Relaxed structures from a DFT study of these cases:
- HfCl4 adsorbed on a full inhibitor layer of aniline (bound by aniline → C6H6N* + H*; 4.5 per nm²) on bare C54-TiSi2(001)
- the reaction [C6H6N]* + HfCl4 → Cl* + [C6H6N]HfCl3 at a full inhibitor layer of aniline (bound by aniline → C6H6N* + H*; 4.5 per nm²) on bare C54-TiSi2(001)
- the reaction HfCl4 → HfCl3* + Cl* at a full inhibitor layer of aniline (bound by aniline → C6H6N* + H*; 4.5 per nm²) on bare C54-TiSi2(001)
- HfCl4 adsorbed on a full inhibitor layer of aniline (bound by aniline → C6H6N* + H*; 4.5 per nm²), less one molecule per cell, on bare C54-TiSi2(001)
- the reaction [C6H6N]* + HfCl4 → Cl* + [C6H6N]HfCl3 at a full inhibitor layer of aniline (bound by aniline → C6H6N* + H*; 4.5 per nm²), less one molecule per cell, on bare C54-TiSi2(001)
- the reaction HfCl4 → HfCl3* + Cl* at a full inhibitor layer of aniline (bound by aniline → C6H6N* + H*; 4.5 per nm²), less one molecule per cell, on bare C54-TiSi2(001)

They can include metastable forms and reference structures, such as a clean host or a free molecule. Learned potentials proposed many of the starting structures, and made any amorphous part.

A slab (C42Cl4H49HfN7Si64Ti32), relaxed in r2SCAN+rVV10 with the first 48 atoms held:
199
Lattice="12.5473 0 0 -1.763 12.492 0 0 0 30" pbc="T T F"
Si 4.962 0.254 6
Ti 2.242 0.781 6
Si 12.07 1.307 6
Si 9.447 1.816 6
Ti 6.727 2.342 6
Si 4.008 2.869 6
Si 1.384 3.377 6
Ti 11.212 3.904 6
Si 8.493 4.43 6
Si 5.869 4.939 6
Ti 3.15 5.465 6
Si 0.43 5.992 6
Si 10.354 6.5 6
Ti 7.634 7.027 6
Si 4.915 7.553 6
Si 2.292 8.062 6
Ti -0.428 8.588 6
Si 9.4 9.115 6
Si 6.776 9.623 6
Ti 4.057 10.15 6
Si 1.338 10.676 6
Si -1.286 11.184 6
Ti 8.542 11.711 6
Si 5.822 12.238 6
Ti 0 0 8.127
Si 9.828 0.527 8.127
Si 7.204 1.035 8.127
Ti 4.485 1.562 8.127
Si 1.765 2.088 8.127
Si 11.689 2.596 8.127
Ti 8.97 3.123 8.127
Si 6.25 3.65 8.127
Si 3.627 4.158 8.127
Ti 0.907 4.684 8.127
Si 10.735 5.211 8.127
Si 8.112 5.719 8.127
Ti 5.392 6.246 8.127
Si 2.673 6.773 8.127
Si 0.049 7.281 8.127
Ti 9.877 7.808 8.127
Si 7.158 8.334 8.127
Si 4.534 8.842 8.127
Ti 1.815 9.369 8.127
Si -0.905 9.896 8.127
Si 9.019 10.404 8.127
Ti 6.299 10.931 8.127
Si 3.58 11.457 8.127
Si 0.956 11.965 8.127
Ti 3.615 7.829 10.231
Ti 0.03 10.929 10.249
Si 3.557 0.51 10.269
Si 0.912 1.073 10.283
Ti 10.745 1.559 10.269
Si 8.045 2.071 10.258
Si 5.387 2.603 10.254
Ti 2.673 3.144 10.328
Si -0.024 3.628 10.313
Si 9.882 4.172 10.271
Ti 7.176 4.682 10.3
Si 4.439 5.219 10.27
Si 1.852 5.752 10.281
Ti -0.851 6.216 10.33
Si 8.982 6.736 10.259
Si 6.302 7.291 10.285
Si 0.915 8.307 10.289
Si 10.814 8.826 10.268
Ti 8.105 9.383 10.312
Si 5.416 9.842 10.298
Si 2.722 10.424 10.259
Si 9.882 11.435 10.273
Si 7.198 11.979 10.33
Ti 4.506 12.482 10.266
Si 11.117 0.243 12.347
Si 5.776 1.409 12.295
Si 3.196 1.711 12.343
Si 10.336 3.002 12.321
Si 7.719 3.264 12.315
Si 4.043 6.478 12.292
Si 11.138 7.617 12.32
Si 8.477 7.904 12.278
Si 3.112 9.215 12.32
Si 0.556 9.561 12.322
Si 4.832 11.086 12.313
Si -0.362 12.252 12.334
Ti 4.892 3.858 12.444
Si 6.545 5.922 12.418
Si 7.868 10.74 12.448
Si 2.293 4.547 12.475
Si -0.324 4.916 12.52
Ti 8.442 0.786 12.617
Ti 0.426 2.284 12.638
Ti 9.324 5.457 12.573
Ti 1.424 7.078 12.637
Ti 5.774 8.457 12.629
Ti 10.466 10.133 12.57
Ti 2.259 11.696 12.569
H -1.048 11.48 13.526
H 5.552 11.666 13.538
H 11.794 0.935 13.572
H 6.064 4.881 13.617
H 3.35 4.036 13.669
H 7.342 10.346 13.794
H -0.592 5.204 13.981
N 8.933 5.534 14.502
H 9.684 8.845 14.531
N 9.969 9.82 14.469
N 2.533 11.685 14.491
N 8.801 0.729 14.563
N 0.709 2.706 14.559
H 0.162 3.571 14.627
N 1.51 7.209 14.584
N 5.666 8.488 14.595
H 8.326 6.335 14.67
H 2.499 7.425 14.746
H 3.318 12.322 14.656
H 9.663 0.229 14.773
H 4.711 6.001 14.8
H 5.93 9.442 14.852
H 6.775 2.412 15.011
H 10.552 3.462 14.955
H 11.424 6.975 15.07
H 0.207 10.562 15.159
H 10.683 12.299 15.236
H 2.184 0.614 15.363
C 8.074 0.855 15.734
C 1.407 2.595 15.736
C 9.072 4.838 15.691
C 4.985 6.451 15.745
C 9.836 10.375 15.726
C 2.235 11.058 15.693
C 7.009 1.762 15.847
C 9.975 3.776 15.818
C 0.9 7.077 15.818
C 5.468 7.769 15.762
C 0.955 10.543 15.944
C 2.17 1.451 16.05
C -0.491 6.933 15.951
C 10.256 11.683 16.018
H 0.79 4.54 16.439
H 4.189 11.401 16.523
H 8.949 8.598 16.565
C 1.391 3.663 16.655
H 7.603 6.028 16.729
C 3.195 11.012 16.716
C 8.318 5.214 16.817
C 9.295 9.607 16.776
H 7.477 11.879 16.795
C 8.411 0.083 16.863
H 4.449 4.717 16.862
C 4.834 5.728 16.917
H 2.748 7.244 16.907
C 6.321 1.895 17.043
C 10.13 3.125 17.03
C 1.681 7.076 16.987
C 5.763 8.341 17.016
H 10.835 2.306 17.106
H 5.521 2.622 17.109
H 6.123 9.365 17.057
C 2.897 1.395 17.221
C 11.49 6.733 17.201
C 0.626 10.08 17.207
H 10.42 6.598 17.284
C 10.196 12.169 17.313
H -0.376 9.714 17.395
H 3.474 0.508 17.452
H 12.339 0.669 17.521
C 2.177 3.631 17.788
C 8.475 4.554 18.024
C 2.862 10.526 17.97
C 7.717 0.227 18.054
C 2.93 2.494 18.095
C 9.387 3.51 18.142
C 5.138 6.299 18.148
C 9.223 10.108 18.065
C 6.663 1.131 18.154
C 1.105 6.871 18.228
C 5.595 7.615 18.185
C 1.57 10.082 18.229
C -0.267 6.681 18.346
C 9.684 11.392 18.348
H 2.21 4.503 18.428
H 3.611 10.52 18.754
H 3.69 2.528 18.874
H 7.876 4.856 18.876
H 8.816 9.487 18.855
H 6.245 12.121 18.911
H 6.12 1.24 19.086
H 9.51 2.992 19.084
H 5.006 5.733 19.063
H 1.737 6.871 19.111
H 5.823 8.082 19.136
H 1.299 9.73 19.216
H -0.721 6.505 19.313
H 9.646 11.785 19.356
Cl -0.185 2.215 19.752
Cl 3.211 0.199 20.511
Hf 1.918 2.117 20.74
Cl 3.083 4.12 21.052
Cl 1.228 1.797 22.923

A slab (C42Cl4H49HfN7Si64Ti32), relaxed in r2SCAN+rVV10 with the first 48 atoms held:
199
Lattice="12.5473 0 0 -1.763 12.492 0 0 0 30" pbc="T T F"
Si 4.962 0.254 6
Ti 2.242 0.781 6
Si 12.07 1.307 6
Si 9.447 1.816 6
Ti 6.727 2.342 6
Si 4.008 2.869 6
Si 1.384 3.377 6
Ti 11.212 3.904 6
Si 8.493 4.43 6
Si 5.869 4.939 6
Ti 3.15 5.465 6
Si 0.43 5.992 6
Si 10.354 6.5 6
Ti 7.634 7.027 6
Si 4.915 7.553 6
Si 2.292 8.062 6
Ti -0.428 8.588 6
Si 9.4 9.115 6
Si 6.776 9.623 6
Ti 4.057 10.15 6
Si 1.338 10.676 6
Si -1.286 11.184 6
Ti 8.542 11.711 6
Si 5.822 12.238 6
Ti 0 0 8.127
Si 9.828 0.527 8.127
Si 7.204 1.035 8.127
Ti 4.485 1.562 8.127
Si 1.765 2.088 8.127
Si 11.689 2.596 8.127
Ti 8.97 3.123 8.127
Si 6.25 3.65 8.127
Si 3.627 4.158 8.127
Ti 0.907 4.684 8.127
Si 10.735 5.211 8.127
Si 8.112 5.719 8.127
Ti 5.392 6.246 8.127
Si 2.673 6.773 8.127
Si 0.049 7.281 8.127
Ti 9.877 7.808 8.127
Si 7.158 8.334 8.127
Si 4.534 8.842 8.127
Ti 1.815 9.369 8.127
Si -0.905 9.896 8.127
Si 9.019 10.404 8.127
Ti 6.299 10.931 8.127
Si 3.58 11.457 8.127
Si 0.956 11.965 8.127
Ti 3.615 7.828 10.23
Ti 0.031 10.928 10.25
Si 3.557 0.51 10.268
Si 0.912 1.072 10.283
Ti 10.745 1.559 10.27
Si 8.045 2.07 10.259
Si 5.386 2.604 10.253
Ti 2.673 3.143 10.327
Si -0.024 3.626 10.311
Si 9.881 4.172 10.271
Ti 7.175 4.682 10.3
Si 4.439 5.221 10.271
Si 1.851 5.752 10.281
Ti -0.852 6.216 10.329
Si 8.981 6.736 10.259
Si 6.302 7.292 10.286
Si 0.915 8.306 10.289
Si 10.813 8.827 10.267
Ti 8.106 9.383 10.31
Si 5.417 9.84 10.299
Si 2.723 10.42 10.26
Si 9.883 11.434 10.273
Si 7.197 11.978 10.33
Ti 4.506 12.481 10.268
Si 11.118 0.244 12.349
Si 5.775 1.411 12.294
Si 3.196 1.711 12.342
Si 10.331 2.999 12.322
Si 7.717 3.264 12.315
Si 4.04 6.482 12.292
Si 11.139 7.619 12.319
Si 8.478 7.903 12.278
Si 3.11 9.208 12.323
Si 0.556 9.56 12.323
Si 4.829 11.08 12.316
Si -0.36 12.252 12.334
Ti 4.891 3.858 12.444
Si 6.545 5.922 12.418
Si 7.868 10.739 12.446
Si 2.292 4.546 12.472
Si -0.328 4.916 12.514
Ti 8.442 0.785 12.617
Ti 0.428 2.287 12.634
Ti 9.327 5.455 12.571
Ti 1.42 7.075 12.64
Ti 5.778 8.455 12.633
Ti 10.466 10.134 12.571
Ti 2.26 11.697 12.566
H -1.046 11.481 13.527
H 5.548 11.656 13.541
H 11.794 0.935 13.575
H 6.062 4.885 13.617
H 3.346 4.035 13.668
H 7.335 10.339 13.788
H -0.586 5.208 13.976
N 8.932 5.527 14.5
H 9.678 8.853 14.532
N 9.97 9.827 14.472
N 2.538 11.686 14.487
N 8.799 0.724 14.564
N 0.717 2.71 14.554
H 0.174 3.577 14.626
N 1.502 7.194 14.588
N 5.675 8.474 14.601
H 8.324 6.328 14.667
H 3.317 12.33 14.657
H 9.668 0.235 14.773
H 4.683 5.998 14.788
H 2.49 7.404 14.755
H 5.954 9.421 14.866
H 6.752 2.381 15.013
H 10.557 3.461 14.961
H 11.413 6.97 15.061
H 0.215 10.56 15.157
H 10.694 12.302 15.242
H 2.203 0.615 15.33
C 8.07 0.839 15.735
C 1.407 2.582 15.734
C 9.06 4.825 15.687
C 4.965 6.438 15.736
C 9.843 10.38 15.73
C 2.246 11.046 15.684
C 6.994 1.734 15.848
C 9.967 3.765 15.818
C 0.886 7.054 15.819
C 5.468 7.748 15.762
C -0.506 6.917 15.944
C 0.968 10.53 15.937
C 2.175 1.439 16.033
C 10.268 11.686 16.024
H 0.771 4.511 16.467
H 4.206 11.379 16.506
H 8.956 8.602 16.569
C 1.377 3.634 16.671
H 7.578 6.005 16.714
C 3.212 10.989 16.701
H 4.407 4.701 16.84
C 8.293 5.192 16.806
C 9.304 9.61 16.781
H 7.491 11.877 16.796
C 8.416 0.071 16.864
C 4.807 5.706 16.902
H 2.728 7.202 16.918
C 6.304 1.858 17.044
C 10.109 3.109 17.028
C 1.66 7.039 16.992
C 5.77 8.306 17.021
H 10.816 2.291 17.108
H 5.496 2.575 17.111
H 6.144 9.325 17.07
C 2.889 1.365 17.212
C 11.467 6.713 17.19
C 0.646 10.052 17.196
H 10.395 6.585 17.268
C 10.21 12.171 17.32
H 3.469 0.476 17.433
H -0.355 9.683 17.387
H 12.354 0.671 17.528
C 2.152 3.585 17.813
C 8.438 4.527 18.01
C 2.887 10.489 17.951
C 7.72 0.206 18.054
C 2.907 2.447 18.105
C 9.352 3.484 18.133
C 5.119 6.263 18.137
C 9.236 10.11 18.071
C 6.655 1.098 18.155
C 1.078 6.831 18.229
C 5.595 7.572 18.184
C 1.597 10.041 18.212
C -0.297 6.649 18.339
C 9.699 11.393 18.354
H 2.173 4.445 18.47
H 3.641 10.473 18.73
H 3.651 2.464 18.9
H 7.828 4.822 18.857
H 8.83 9.488 18.861
H 6.255 12.104 18.912
H 4.981 5.692 19.048
H 6.112 1.201 19.087
H 9.463 2.96 19.073
H 1.705 6.821 19.114
H 5.831 8.029 19.139
H 1.332 9.675 19.196
H -0.757 6.47 19.303
H 9.662 11.784 19.363
Cl -0.239 2.243 19.776
Cl 3.058 0.102 20.503
Hf 1.85 2.065 20.777
Cl 3.088 4.022 21.095
Cl 1.151 1.749 22.955

A slab (C42H49N7Si64Ti32), relaxed in r2SCAN+rVV10 with the first 48 atoms held:
194
Lattice="12.5473 0 0 -1.763 12.492 0 0 0 27.5" pbc="T T F"
Si 4.962 0.254 6
Ti 2.242 0.781 6
Si 12.07 1.307 6
Si 9.447 1.816 6
Ti 6.727 2.342 6
Si 4.008 2.869 6
Si 1.384 3.377 6
Ti 11.212 3.904 6
Si 8.493 4.43 6
Si 5.869 4.939 6
Ti 3.15 5.465 6
Si 0.43 5.992 6
Si 10.354 6.5 6
Ti 7.634 7.027 6
Si 4.915 7.553 6
Si 2.292 8.062 6
Ti -0.428 8.588 6
Si 9.4 9.115 6
Si 6.776 9.623 6
Ti 4.057 10.15 6
Si 1.338 10.676 6
Si -1.286 11.184 6
Ti 8.542 11.711 6
Si 5.822 12.238 6
Ti 0 0 8.127
Si 9.828 0.527 8.127
Si 7.204 1.035 8.127
Ti 4.485 1.562 8.127
Si 1.765 2.088 8.127
Si 11.689 2.596 8.127
Ti 8.97 3.123 8.127
Si 6.25 3.65 8.127
Si 3.627 4.158 8.127
Ti 0.907 4.684 8.127
Si 10.735 5.211 8.127
Si 8.112 5.719 8.127
Ti 5.392 6.246 8.127
Si 2.673 6.773 8.127
Si 0.049 7.281 8.127
Ti 9.877 7.808 8.127
Si 7.158 8.334 8.127
Si 4.534 8.842 8.127
Ti 1.815 9.369 8.127
Si -0.905 9.896 8.127
Si 9.019 10.404 8.127
Ti 6.299 10.931 8.127
Si 3.58 11.457 8.127
Si 0.956 11.965 8.127
Ti 3.615 7.827 10.223
Ti 0.032 10.928 10.25
Si 3.56 0.508 10.267
Si 0.912 1.073 10.281
Ti 10.746 1.56 10.268
Si 8.045 2.069 10.259
Si 5.386 2.604 10.253
Ti 2.674 3.145 10.328
Si -0.027 3.629 10.308
Si 9.877 4.174 10.271
Ti 7.173 4.683 10.3
Si 4.435 5.224 10.275
Si 1.851 5.755 10.277
Ti -0.855 6.22 10.328
Si 8.977 6.739 10.261
Si 6.302 7.294 10.285
Si 0.913 8.306 10.289
Si 10.811 8.832 10.268
Ti 8.107 9.383 10.315
Si 5.417 9.837 10.296
Si 2.727 10.413 10.263
Si 9.884 11.438 10.277
Si 7.198 11.978 10.331
Ti 4.508 12.479 10.27
Si 5.775 1.41 12.295
Si 3.202 1.709 12.339
Si 10.332 2.999 12.321
Si 7.715 3.263 12.314
Si 4.034 6.496 12.295
Si 11.137 7.625 12.32
Si 8.479 7.901 12.286
Si 3.111 9.191 12.328
Si 0.56 9.56 12.323
Si 4.832 11.07 12.313
Si -0.349 12.258 12.33
Si 11.121 0.255 12.352
Ti 4.89 3.859 12.443
Si 6.543 5.925 12.415
Si 2.293 4.549 12.47
Si -0.338 4.922 12.508
Si 7.872 10.745 12.453
Ti 8.439 0.785 12.619
Ti 0.444 2.301 12.629
Ti 9.326 5.452 12.572
Ti 1.414 7.07 12.641
Ti 5.778 8.451 12.639
Ti 10.474 10.147 12.578
Ti 2.265 11.69 12.563
H -1.036 11.497 13.525
H 5.557 11.656 13.532
H 11.815 0.954 13.572
H 6.055 4.895 13.616
H 3.351 4.042 13.663
H 7.349 10.354 13.802
H -0.605 5.208 13.97
N 0.773 2.76 14.52
N 8.926 5.504 14.502
H 9.669 8.911 14.55
N 9.987 9.877 14.488
N 2.55 11.66 14.485
N 8.772 0.74 14.571
H 0.223 3.62 14.615
N 1.473 7.148 14.594
N 5.702 8.445 14.61
H 8.319 6.303 14.68
H 3.34 12.288 14.66
H 9.661 0.289 14.783
H 4.631 5.998 14.794
H 2.463 7.33 14.783
H 10.565 3.442 14.947
H 6.02 9.379 14.878
H 6.655 2.31 15.013
H 11.37 7.019 15.021
H 0.219 10.545 15.149
H 2.465 0.776 15.155
H 10.787 12.333 15.27
C 8.035 0.824 15.738
C 9.046 4.78 15.677
C 4.936 6.424 15.742
C 9.865 10.438 15.744
C 2.257 11.004 15.673
C 6.921 1.673 15.849
C 1.353 2.526 15.752
C 9.958 3.725 15.8
C 0.832 6.986 15.808
C 5.482 7.718 15.767
C -0.566 6.913 15.911
C 0.976 10.494 15.925
C 2.229 1.451 15.97
C 10.326 11.731 16.044
H 4.225 11.299 16.49
H 8.917 8.688 16.574
H 0.394 4.228 16.674
H 7.547 5.932 16.712
C 3.227 10.921 16.685
C 1.067 3.39 16.828
H 4.322 4.703 16.85
C 8.267 5.124 16.797
C 9.293 9.685 16.79
H 7.508 11.908 16.799
C 8.406 0.067 16.866
C 4.764 5.693 16.907
H 2.66 7.008 16.938
C 6.221 1.765 17.043
C 10.091 3.047 17
C 1.585 6.9 16.992
C 5.816 8.259 17.026
H 10.799 2.229 17.069
H 5.375 2.439 17.109
C 11.377 6.719 17.144
H 6.221 9.266 17.075
C 2.782 1.242 17.223
H 10.299 6.65 17.203
C 0.654 10.002 17.178
C 10.269 12.219 17.341
H 3.443 0.399 17.379
H -0.35 9.64 17.366
H 12.446 0.706 17.552
C 2.9 10.41 17.93
C 8.41 4.443 17.993
C 7.701 0.171 18.054
C 1.63 3.174 18.075
C 9.326 3.402 18.106
C 5.113 6.232 18.14
C 9.226 10.186 18.078
C 6.602 1.019 18.153
C 0.974 6.698 18.215
C 5.633 7.524 18.187
C 1.606 9.973 18.192
C 2.49 2.098 18.283
C -0.411 6.595 18.303
C 9.723 11.455 18.368
H 3.66 10.37 18.703
H 7.791 4.722 18.838
H 1.39 3.853 18.884
H 8.793 9.575 18.863
H 6.257 12.077 18.91
H 9.43 2.859 19.037
H 4.971 5.661 19.049
H 6.048 1.099 19.081
H 1.588 6.633 19.107
H 5.898 7.968 19.14
H 1.342 9.592 19.171
H 2.924 1.921 19.26
H -0.897 6.43 19.257
H 9.689 11.843 19.378

A slab (C42Cl4H49HfN7Si64Ti32), relaxed in r2SCAN+rVV10 with the first 48 atoms held:
199
Lattice="12.5473 0 0 -1.763 12.492 0 0 0 30" pbc="T T F"
Si 4.962 0.254 6
Ti 2.242 0.781 6
Si 12.07 1.307 6
Si 9.447 1.816 6
Ti 6.727 2.342 6
Si 4.008 2.869 6
Si 1.384 3.377 6
Ti 11.212 3.904 6
Si 8.493 4.43 6
Si 5.869 4.939 6
Ti 3.15 5.465 6
Si 0.43 5.992 6
Si 10.354 6.5 6
Ti 7.634 7.027 6
Si 4.915 7.553 6
Si 2.292 8.062 6
Ti -0.428 8.588 6
Si 9.4 9.115 6
Si 6.776 9.623 6
Ti 4.057 10.15 6
Si 1.338 10.676 6
Si -1.286 11.184 6
Ti 8.542 11.711 6
Si 5.822 12.238 6
Ti 0 0 8.127
Si 9.828 0.527 8.127
Si 7.204 1.035 8.127
Ti 4.485 1.562 8.127
Si 1.765 2.088 8.127
Si 11.689 2.596 8.127
Ti 8.97 3.123 8.127
Si 6.25 3.65 8.127
Si 3.627 4.158 8.127
Ti 0.907 4.684 8.127
Si 10.735 5.211 8.127
Si 8.112 5.719 8.127
Ti 5.392 6.246 8.127
Si 2.673 6.773 8.127
Si 0.049 7.281 8.127
Ti 9.877 7.808 8.127
Si 7.158 8.334 8.127
Si 4.534 8.842 8.127
Ti 1.815 9.369 8.127
Si -0.905 9.896 8.127
Si 9.019 10.404 8.127
Ti 6.299 10.931 8.127
Si 3.58 11.457 8.127
Si 0.956 11.965 8.127
Ti 6.271 0.003 10.208
Si 3.586 0.48 10.247
Si 0.941 1.042 10.229
Si 8.089 2 10.215
Ti 11.655 6.265 10.237
Si 8.98 6.725 10.244
Ti 10.784 1.544 10.263
Si 5.389 2.579 10.269
Ti 2.678 3.125 10.323
Si -0.009 3.656 10.282
Si 9.87 4.157 10.264
Si 4.415 5.201 10.289
Si 1.818 5.755 10.33
Si 6.292 7.311 10.298
Si 0.911 8.286 10.287
Si 10.814 8.86 10.291
Ti 8.112 9.36 10.292
Si 5.398 9.902 10.302
Si 2.751 10.398 10.284
Ti 0.058 10.908 10.297
Si 9.875 11.413 10.268
Si 7.213 11.977 10.292
Ti 7.165 4.695 10.385
Ti 3.611 7.823 10.362
Si 7.703 3.098 12.244
Si 5.753 1.325 12.301
Si 3.195 1.648 12.298
Si 10.266 2.909 12.301
Si -0.646 4.943 12.286
Si 11.141 7.629 12.341
Si 8.568 7.845 12.292
Si 0.605 9.468 12.34
Si 7.851 10.793 12.314
Si 4.775 11.247 12.276
Si -0.438 12.286 12.343
Si 11.295 0.309 12.36
Ti 0.456 2.315 12.424
Si 4.126 6.385 12.36
Ti 4.971 3.841 12.52
Ti 9.328 5.363 12.492
Si 6.654 6.199 12.517
Ti 5.902 8.669 12.548
Ti 8.495 0.714 12.625
Si 2.402 4.376 12.607
Si 3.231 9.161 12.568
Ti 2.232 11.662 12.599
Ti 1.273 6.956 12.733
Ti 10.442 10.229 12.678
H 6.77 10.242 13.293
H 0.09 5.606 13.5
H 5.475 11.872 13.508
H 11.8 1.278 13.598
H 3.556 3.809 13.571
H -0.905 11.489 13.622
N 1.379 3.545 14.012
H 6.751 6.087 14.141
N 4.294 9.067 14.154
H 0.754 4.283 14.326
H 7.708 4.248 14.377
H 4.305 10.062 14.374
N 8.649 4.652 14.507
N 8.898 0.491 14.579
H 9.637 9.163 14.642
N 9.957 10.13 14.595
N 2.24 11.632 14.561
H 11.152 3.634 14.681
N 1.416 7.169 14.709
H 9.824 0.116 14.771
H 4.344 6.372 14.802
H 2.029 7.985 14.768
H 2.921 12.362 14.794
H 1.508 1.001 14.876
Cl 5.555 3.936 14.85
H 0.115 9.991 14.92
H 6.614 1.748 14.974
Cl 7.259 8.558 14.985
C 2.003 3.057 15.223
H 12.367 0.114 15.393
Cl 10.312 7.021 15.408
C 4.426 8.437 15.426
C 1.91 1.72 15.58
C 10.555 3.481 15.568
C 9.237 3.93 15.586
H -0.311 5.277 15.588
Hf 8.078 6.382 15.611
C 4.488 7.06 15.626
C 8.168 0.493 15.751
C 6.97 1.214 15.845
H 2.704 4.992 15.815
C 0.645 10.27 15.822
C 1.783 11.083 15.753
C 9.883 10.642 15.88
C 1.13 6.812 16.025
C 2.579 3.962 16.113
C 10.28 11.95 16.19
C 0.226 5.798 16.367
H 4.711 10.351 16.352
C 4.667 9.28 16.513
H 12.113 2.502 16.625
C 11.084 2.835 16.666
C 8.476 3.742 16.744
H 7.419 4.001 16.748
H 9.13 8.832 16.781
H 7.74 11.697 16.845
C 2.285 1.309 16.852
C 4.748 6.555 16.893
H 2.45 8.276 16.88
H 3.328 11.993 16.919
C 6.848 12.305 16.9
H 4.798 5.481 17.021
C 9.438 9.844 16.956
C 2.437 11.388 16.957
H 2.146 0.279 17.136
C 6.31 1.355 17.054
H 5.411 1.961 17.094
C 1.773 7.463 17.092
H -0.712 9.213 17.082
C 0.159 9.853 17.051
C 2.954 3.551 17.383
C 10.299 12.389 17.506
H -0.11 0.884 17.726
C -0.05 5.492 17.688
C 2.788 2.225 17.765
C 10.327 2.67 17.825
C 4.897 8.772 17.781
C 9.031 3.146 17.872
H 11.752 4.744 17.911
Cl 8.006 6.642 17.966
C 4.927 7.402 17.981
H 3.345 4.279 18.084
C 6.166 12.422 18.101
C 6.789 0.724 18.199
C 0.77 10.233 18.24
C 1.938 10.981 18.181
C 9.433 10.299 18.26
C 1.541 7.114 18.41
H 5.074 9.459 18.6
C 9.883 11.58 18.554
H 10.753 2.174 18.688
C 0.614 6.132 18.726
H 3.057 1.901 18.764
H 8.428 3.024 18.762
H 5.126 6.992 18.962
H 9.091 9.632 19.044
H 6.549 11.9 18.972
H 6.273 0.837 19.146
H 2.463 11.265 19.087
H 2.071 7.648 19.191
H 0.358 9.91 19.188
H 9.913 11.943 19.574
H 0.402 5.874 19.756
